Relaxed structures from a DFT study of Pb on Si's site at the Lomer edge dislocation in Si (Fd-3m)

They can include metastable forms and reference structures, such as a clean host or a free molecule. Learned potentials proposed many of the starting structures, and made any amorphous part.

The defect in the dipole's cell (PbSi559), relaxed in r2SCAN:
560
Lattice="19.118 -19.3038 -1.9265 19.1181 19.3038 1.9234 0 0 15.3992" pbc="T T T"
Si 19.197 -17.249 -0.002
Si 21.214 -15.867 -0.002
Si 17.388 -15.842 -0.002
Si 15.893 -11.68 -0.002
Si 19.629 -11.74 -0.001
Si 23.468 -11.735 -0.002
Si 12.153 -11.512 0.025
Si 25.448 -10.372 -0.002
Si 10.193 -10.283 0.004
Si 14.074 -10.261 0.014
Si 17.783 -10.32 -0.002
Si 21.551 -10.347 -0.002
Si 8.272 -6.467 0
Si 12.116 -6.467 -0.001
Si 15.828 -6.304 -0.002
Si 19.53 -6.194 -0.003
Si 23.395 -6.17 -0.003
Si 27.35 -6.04 -0.002
Si 31.275 -6.04 -0.002
Si 10.194 -5.234 -0.001
Si 6.489 -5.019 0
Si 13.899 -5.018 -0.001
Si 17.58 -4.811 -0.003
Si 21.395 -4.807 -0.002
Si 25.287 -4.745 -0.002
Si 33.338 -4.745 -0.002
Si 29.312 -4.579 -0.002
Si 9.003 -1.242 -0.002
Si 11.384 -1.242 -0.001
Si 5.41 -0.764 -0.001
Si 14.976 -0.763 -0.002
Si 1.539 -0.707 -0.001
Si 18.848 -0.708 -0.002
Si 22.721 -0.668 -0.002
Si 35.903 -0.667 -0.003
Si 26.657 -0.573 0.014
Si 31.968 -0.572 0.014
Si 18.846 -18.593 1.923
Si 17.577 -14.486 1.923
Si 21.393 -14.497 1.923
Si 19.529 -13.108 1.923
Si 23.394 -13.137 1.922
Si 15.826 -12.991 1.924
Si 10.194 -9.001 1.927
Si 14.063 -8.984 1.936
Si 17.784 -8.982 1.923
Si 21.551 -8.957 1.923
Si 25.448 -8.937 1.923
Si 29.312 -8.93 1.923
Si 8.259 -7.739 1.927
Si 12.128 -7.738 1.926
Si 15.906 -7.605 1.929
Si 19.629 -7.561 1.923
Si 23.469 -7.572 1.923
Si 27.375 -7.488 1.923
Si 10.194 -3.987 1.923
Si 6.582 -3.717 1.924
Si 13.806 -3.716 1.923
Si 17.391 -3.453 1.921
Si 21.215 -3.437 1.923
Si 25.156 -3.357 1.928
Si 33.469 -3.357 1.929
Si 29.312 -3.125 1.926
Si 8.504 -2.474 1.923
Si 11.883 -2.474 1.924
Si 4.984 -2.095 1.924
Si 15.402 -2.094 1.923
Si 19.2 -2.05 1.922
Si 23.056 -2.023 1.923
Si 35.568 -2.022 1.922
Si 27.052 -1.919 1.933
Si 31.572 -1.919 1.933
Si 7.938 1.896 1.924
Si 12.448 1.896 1.924
Si 3.937 2.022 1.924
Si 16.451 2.022 1.923
Si 20.309 2.054 1.923
Si 24.104 2.096 1.922
Si 34.521 2.097 1.921
Si 27.619 2.475 1.92
Si 31.005 2.475 1.921
Si 10.193 3.11 1.924
Si 6.043 3.343 1.924
Si 14.344 3.342 1.924
Si 18.292 3.437 1.924
Si 22.118 3.46 1.923
Si 25.699 3.72 1.927
Si 32.924 3.721 1.926
Si 8.257 7.481 1.924
Si 12.13 7.481 1.924
Si 16.037 7.568 1.924
Si 19.878 7.563 1.924
Si 23.612 7.623 1.922
Si 27.353 7.79 1.949
Si 10.194 8.924 1.924
Si 14.057 8.932 1.924
Si 17.954 8.955 1.924
Si 21.722 8.984 1.923
Si 25.432 9.042 1.939
Si 23.678 12.999 1.922
Si 16.111 13.133 1.924
Si 19.975 13.109 1.923
Si 18.111 14.497 1.923
Si 21.925 14.491 1.922
Si 29.312 3.984 1.985
Si 19.196 -17.249 3.848
Si 21.213 -15.867 3.848
Si 17.387 -15.843 3.848
Si 15.894 -11.677 3.848
Si 19.626 -11.741 3.848
Si 23.468 -11.735 3.847
Si 12.13 -11.546 3.849
Si 25.448 -10.373 3.847
Si 10.194 -10.286 3.849
Si 14.055 -10.284 3.848
Si 17.784 -10.317 3.848
Si 21.55 -10.349 3.847
Si 8.272 -6.462 3.849
Si 12.115 -6.462 3.849
Si 15.836 -6.291 3.848
Si 19.531 -6.194 3.848
Si 23.393 -6.174 3.85
Si 27.349 -6.042 3.849
Si 31.276 -6.042 3.849
Si 10.193 -5.23 3.849
Si 6.487 -5.016 3.849
Si 13.9 -5.015 3.849
Si 17.587 -4.802 3.848
Si 21.396 -4.808 3.848
Si 9.002 -1.242 3.849
Si 11.384 -1.242 3.849
Si 5.409 -0.763 3.85
Si 14.977 -0.762 3.848
Si 1.537 -0.708 3.85
Si 18.85 -0.708 3.848
Si 22.722 -0.67 3.848
Si 35.902 -0.669 3.847
Si 26.664 -0.552 3.847
Si 31.961 -0.552 3.847
Si 7.544 0.546 3.849
Si 12.842 0.546 3.849
Si 3.601 0.669 3.85
Si 16.786 0.669 3.848
Si 20.659 0.711 3.848
Si 24.531 0.763 3.848
Si 34.094 0.764 3.846
Si 28.12 1.239 3.844
Si 30.504 1.239 3.846
Si 10.193 4.571 3.849
Si 6.168 4.74 3.849
Si 14.219 4.739 3.849
Si 18.113 4.807 3.849
Si 21.929 4.816 3.848
Si 25.609 5.025 3.85
Si 33.015 5.026 3.849
Si 8.231 6.033 3.849
Si 12.156 6.033 3.849
Si 16.11 6.166 3.849
Si 19.977 6.195 3.848
Si 23.68 6.312 3.848
Si 31.238 6.482 3.85
Si 17.955 10.345 3.849
Si 21.722 10.322 3.848
Si 14.057 10.366 3.849
Si 16.037 11.731 3.849
Si 19.876 11.742 3.848
Si 12.131 11.816 3.849
Si 22.114 15.85 3.846
Si 18.29 15.867 3.849
Si 20.305 17.254 3.847
Si 25.284 -4.75 3.851
Si 33.34 -4.751 3.852
Si 29.312 -4.582 3.851
Si 29.313 5.251 3.877
Si 27.386 6.481 3.851
Si 25.443 10.318 3.86
Si 23.601 11.698 3.854
Si 18.846 -18.592 5.774
Si 17.577 -14.486 5.773
Si 21.393 -14.497 5.773
Si 19.529 -13.108 5.773
Si 23.394 -13.137 5.772
Si 15.825 -12.991 5.773
Si 10.194 -9.002 5.772
Si 14.063 -8.985 5.76
Si 17.783 -8.982 5.773
Si 21.549 -8.96 5.772
Si 25.448 -8.939 5.772
Si 29.312 -8.932 5.772
Si 8.26 -7.738 5.772
Si 12.128 -7.739 5.772
Si 15.906 -7.605 5.767
Si 19.628 -7.562 5.773
Si 23.467 -7.577 5.772
Si 27.374 -7.49 5.772
Si 10.193 -3.987 5.775
Si 6.582 -3.717 5.775
Si 13.806 -3.716 5.774
Si 17.391 -3.453 5.775
Si 21.216 -3.437 5.773
Si 25.162 -3.347 5.772
Si 33.463 -3.348 5.772
Si 29.313 -3.117 5.772
Si 8.504 -2.474 5.774
Si 11.883 -2.474 5.775
Si 4.984 -2.095 5.775
Si 15.403 -2.094 5.774
Si 19.201 -2.05 5.775
Si 23.057 -2.023 5.773
Si 35.567 -2.023 5.772
Si 27.057 -1.9 5.773
Si 31.568 -1.9 5.772
Si 7.938 1.896 5.774
Si 12.449 1.895 5.774
Si 3.936 2.022 5.774
Si 16.452 2.022 5.774
Si 20.31 2.054 5.773
Si 24.106 2.097 5.773
Si 34.519 2.098 5.771
Si 27.624 2.476 5.771
Si 31.001 2.475 5.772
Si 10.193 3.11 5.774
Si 6.042 3.342 5.774
Si 14.344 3.342 5.774
Si 18.292 3.437 5.773
Si 22.119 3.46 5.773
Si 25.702 3.721 5.773
Si 32.922 3.721 5.772
Si 29.312 3.991 5.773
Si 8.257 7.481 5.774
Si 12.131 7.48 5.774
Si 16.038 7.567 5.774
Si 19.88 7.562 5.773
Si 23.612 7.626 5.772
Si 27.376 7.757 5.773
Si 10.194 8.923 5.774
Si 14.057 8.931 5.774
Si 17.956 8.954 5.773
Si 21.722 8.986 5.773
Si 25.451 9.019 5.773
Si 23.669 13.013 5.773
Si 16.113 13.129 5.777
Si 19.974 13.109 5.774
Si 18.11 14.496 5.774
Si 21.918 14.501 5.773
Si 19.197 -17.249 7.699
Si 21.214 -15.867 7.698
Si 17.388 -15.842 7.698
Si 15.893 -11.68 7.699
Si 19.628 -11.741 7.697
Si 23.468 -11.735 7.697
Si 12.154 -11.513 7.672
Si 25.448 -10.373 7.698
Si 10.193 -10.284 7.695
Si 14.074 -10.261 7.681
Si 17.783 -10.32 7.699
Si 21.55 -10.348 7.697
Si 8.272 -6.467 7.699
Si 12.116 -6.467 7.698
Si 15.828 -6.304 7.699
Si 19.529 -6.195 7.698
Si 23.393 -6.174 7.695
Si 27.349 -6.042 7.696
Si 31.276 -6.042 7.696
Si 10.194 -5.234 7.699
Si 6.489 -5.019 7.699
Si 13.899 -5.019 7.698
Si 17.58 -4.812 7.699
Si 21.394 -4.808 7.697
Si 25.284 -4.75 7.693
Si 33.341 -4.751 7.694
Si 29.312 -4.581 7.694
Si 9.002 -1.241 7.699
Si 11.384 -1.242 7.7
Si 5.409 -0.763 7.7
Si 14.977 -0.762 7.699
Si 1.537 -0.707 7.7
Si 18.851 -0.707 7.699
Si 22.722 -0.669 7.698
Si 35.902 -0.669 7.697
Si 26.664 -0.552 7.698
Si 31.961 -0.552 7.697
Si 7.544 0.546 7.699
Si 12.842 0.546 7.699
Si 3.601 0.669 7.7
Si 16.785 0.67 7.699
Si 20.66 0.712 7.698
Si 24.53 0.763 7.698
Si 34.094 0.764 7.697
Si 28.12 1.239 7.697
Si 30.504 1.239 7.698
Si 10.193 4.571 7.699
Si 6.168 4.74 7.699
Si 14.219 4.739 7.699
Si 18.113 4.807 7.698
Si 21.929 4.816 7.698
Si 25.609 5.025 7.695
Si 33.015 5.026 7.695
Si 29.312 5.25 7.669
Si 8.231 6.033 7.699
Si 12.156 6.033 7.699
Si 16.11 6.166 7.699
Si 19.977 6.195 7.698
Si 23.68 6.312 7.697
Si 27.387 6.48 7.695
Si 31.237 6.481 7.694
Si 17.957 10.343 7.699
Si 21.723 10.322 7.698
Si 25.444 10.318 7.685
Si 14.058 10.364 7.699
Si 16.04 11.726 7.699
Si 19.877 11.741 7.698
Si 23.601 11.698 7.691
Si 12.132 11.814 7.699
Si 22.113 15.85 7.7
Si 18.29 15.867 7.699
Si 20.304 17.254 7.699
Si 18.85 -18.592 9.624
Si 17.579 -14.485 9.622
Si 21.394 -14.496 9.622
Si 19.53 -13.107 9.622
Si 23.395 -13.137 9.622
Si 15.818 -12.998 9.625
Si 10.194 -9.006 9.621
Si 14.052 -9.002 9.623
Si 17.781 -8.984 9.623
Si 21.549 -8.958 9.622
Si 25.448 -8.937 9.622
Si 29.312 -8.93 9.622
Si 8.261 -7.743 9.623
Si 12.127 -7.742 9.622
Si 15.896 -7.617 9.624
Si 19.626 -7.562 9.623
Si 23.468 -7.573 9.622
Si 27.375 -7.488 9.622
Si 10.194 -3.989 9.624
Si 6.582 -3.719 9.624
Si 13.805 -3.718 9.623
Si 17.389 -3.456 9.623
Si 21.215 -3.437 9.622
Si 25.156 -3.356 9.616
Si 33.469 -3.356 9.616
Si 29.312 -3.124 9.618
Si 8.505 -2.475 9.623
Si 11.883 -2.476 9.624
Si 4.985 -2.096 9.624
Si 15.402 -2.095 9.623
Si 19.199 -2.052 9.623
Si 23.056 -2.023 9.622
Si 35.568 -2.022 9.622
Si 27.052 -1.919 9.612
Si 31.572 -1.919 9.612
Si 7.938 1.896 9.624
Si 12.448 1.896 9.624
Si 3.937 2.022 9.625
Si 16.451 2.022 9.623
Si 20.309 2.055 9.623
Si 24.104 2.096 9.624
Si 34.521 2.097 9.622
Si 27.619 2.475 9.622
Si 31.005 2.474 9.623
Si 10.193 3.11 9.624
Si 6.043 3.343 9.624
Si 14.344 3.342 9.624
Si 18.292 3.437 9.623
Si 22.118 3.461 9.624
Si 25.699 3.721 9.618
Si 32.924 3.721 9.618
Si 29.312 3.983 9.561
Si 8.257 7.481 9.624
Si 12.13 7.48 9.624
Si 16.037 7.568 9.624
Si 19.878 7.562 9.623
Si 23.613 7.624 9.623
Si 27.352 7.79 9.597
Si 10.194 8.923 9.624
Si 14.057 8.931 9.624
Si 17.955 8.954 9.624
Si 21.722 8.984 9.623
Si 25.432 9.042 9.606
Si 23.678 12.999 9.623
Si 16.114 13.129 9.622
Si 19.976 13.108 9.624
Si 18.111 14.496 9.623
Si 21.925 14.491 9.624
Si 29.312 5.39 11.337
Si 19.213 -17.25 11.548
Si 21.224 -15.867 11.547
Si 17.411 -15.842 11.548
Si 15.888 -11.682 11.548
Si 19.625 -11.741 11.548
Si 23.467 -11.735 11.547
Si 12.119 -11.552 11.548
Si 25.448 -10.372 11.547
Si 10.194 -10.282 11.548
Si 14.047 -10.291 11.547
Si 17.779 -10.321 11.548
Si 21.549 -10.348 11.547
Si 8.272 -6.469 11.549
Si 12.115 -6.468 11.548
Si 15.828 -6.304 11.548
Si 19.53 -6.194 11.547
Si 23.395 -6.17 11.547
Si 27.349 -6.04 11.547
Si 31.275 -6.04 11.547
Si 10.193 -5.235 11.549
Si 6.489 -5.02 11.549
Si 13.898 -5.02 11.548
Si 17.58 -4.811 11.547
Si 21.395 -4.808 11.547
Si 25.287 -4.745 11.546
Si 33.338 -4.746 11.547
Si 29.312 -4.579 11.547
Si 9.003 -1.243 11.548
Si 11.384 -1.243 11.549
Si 5.41 -0.764 11.549
Si 14.976 -0.763 11.548
Si 1.54 -0.709 11.549
Si 18.848 -0.709 11.548
Si 22.721 -0.668 11.548
Si 35.903 -0.667 11.546
Si 26.657 -0.572 11.531
Si 31.967 -0.571 11.531
Si 7.545 0.546 11.549
Si 12.841 0.546 11.549
Si 3.604 0.669 11.55
Si 16.783 0.669 11.548
Si 20.656 0.711 11.548
Si 34.095 0.766 11.548
Si 28.117 1.207 11.527
Si 30.507 1.207 11.529
Si 10.193 4.571 11.549
Si 6.169 4.74 11.549
Si 14.218 4.739 11.549
Si 18.112 4.807 11.548
Si 21.928 4.818 11.548
Si 25.618 5.016 11.546
Si 33.005 5.017 11.546
Si 8.231 6.034 11.549
Si 12.156 6.033 11.549
Si 16.11 6.166 11.549
Si 19.977 6.196 11.548
Si 23.687 6.306 11.549
Si 27.356 6.521 11.514
Si 31.268 6.522 11.513
Si 17.956 10.345 11.549
Si 21.724 10.32 11.548
Si 25.454 10.3 11.548
Si 14.058 10.366 11.548
Si 16.038 11.73 11.549
Si 19.879 11.741 11.548
Si 23.61 11.686 11.549
Si 12.131 11.816 11.548
Si 22.115 15.847 11.548
Si 18.291 15.867 11.548
Si 20.306 17.252 11.548
Si 24.53 0.765 11.55
Si 18.849 -18.592 13.472
Si 17.579 -14.485 13.473
Si 21.394 -14.496 13.472
Si 19.53 -13.107 13.473
Si 23.395 -13.137 13.472
Si 15.818 -12.998 13.471
Si 10.194 -9.005 13.476
Si 14.052 -9.003 13.472
Si 17.782 -8.983 13.472
Si 21.55 -8.957 13.472
Si 25.448 -8.937 13.472
Si 29.312 -8.93 13.472
Si 8.261 -7.742 13.475
Si 12.127 -7.742 13.474
Si 15.896 -7.617 13.471
Si 19.626 -7.562 13.472
Si 23.468 -7.572 13.472
Si 27.375 -7.487 13.472
Si 10.193 -3.99 13.473
Si 6.582 -3.719 13.474
Si 13.805 -3.718 13.473
Si 17.39 -3.456 13.472
Si 21.216 -3.436 13.472
Si 25.162 -3.347 13.472
Si 33.463 -3.347 13.472
Si 29.313 -3.117 13.472
Si 8.505 -2.475 13.473
Si 11.882 -2.476 13.473
Si 4.985 -2.096 13.474
Si 15.402 -2.095 13.472
Si 19.199 -2.051 13.472
Si 23.056 -2.021 13.472
Si 35.567 -2.021 13.471
Si 27.058 -1.901 13.472
Si 31.567 -1.901 13.472
Si 7.94 1.896 13.473
Si 12.446 1.896 13.473
Si 3.944 2.022 13.474
Si 16.444 2.022 13.473
Si 20.293 2.053 13.472
Si 24.078 2.103 13.473
Si 34.546 2.104 13.471
Si 27.499 2.312 13.47
Si 31.123 2.312 13.472
Si 10.193 3.109 13.473
Si 6.046 3.342 13.473
Si 14.34 3.342 13.473
Si 18.282 3.437 13.473
Si 22.095 3.461 13.473
Si 25.691 3.707 13.472
Si 32.932 3.707 13.471
Pb 29.311 4.074 13.473
Si 8.257 7.481 13.474
Si 12.131 7.481 13.474
Si 16.038 7.568 13.474
Si 19.881 7.562 13.473
Si 23.617 7.621 13.472
Si 27.386 7.752 13.472
Si 10.194 8.924 13.474
Si 14.058 8.932 13.474
Si 17.957 8.954 13.474
Si 21.726 8.983 13.473
Si 25.458 9.012 13.473
Si 23.678 13 13.472
Si 16.112 13.133 13.474
Si 19.975 13.109 13.473
Si 18.111 14.496 13.473
Si 21.925 14.491 13.473
Si 7.545 0.546 15.398
Si 12.841 0.546 15.398
Si 3.604 0.669 15.398
Si 16.783 0.67 15.397
Si 20.656 0.712 15.396
Si 24.53 0.764 15.396
Si 34.094 0.766 15.394
Si 28.116 1.207 15.413
Si 30.507 1.206 15.414
Si 10.193 4.571 15.398
Si 6.169 4.74 15.398
Si 14.218 4.739 15.398
Si 18.112 4.807 15.398
Si 21.927 4.818 15.398
Si 25.618 5.016 15.398
Si 33.005 5.016 15.397
Si 8.231 6.034 15.399
Si 12.155 6.034 15.398
Si 16.11 6.166 15.399
Si 19.976 6.196 15.399
Si 23.687 6.306 15.396
Si 27.356 6.522 15.43
Si 31.268 6.523 15.429
Si 17.956 10.345 15.398
Si 21.724 10.32 15.397
Si 25.454 10.301 15.397
Si 14.058 10.367 15.398
Si 16.038 11.731 15.398
Si 19.879 11.741 15.398
Si 23.61 11.686 15.396
Si 12.131 11.817 15.398
Si 22.115 15.847 15.397
Si 18.29 15.868 15.398
Si 20.306 17.253 15.397
Si 29.312 5.39 15.607
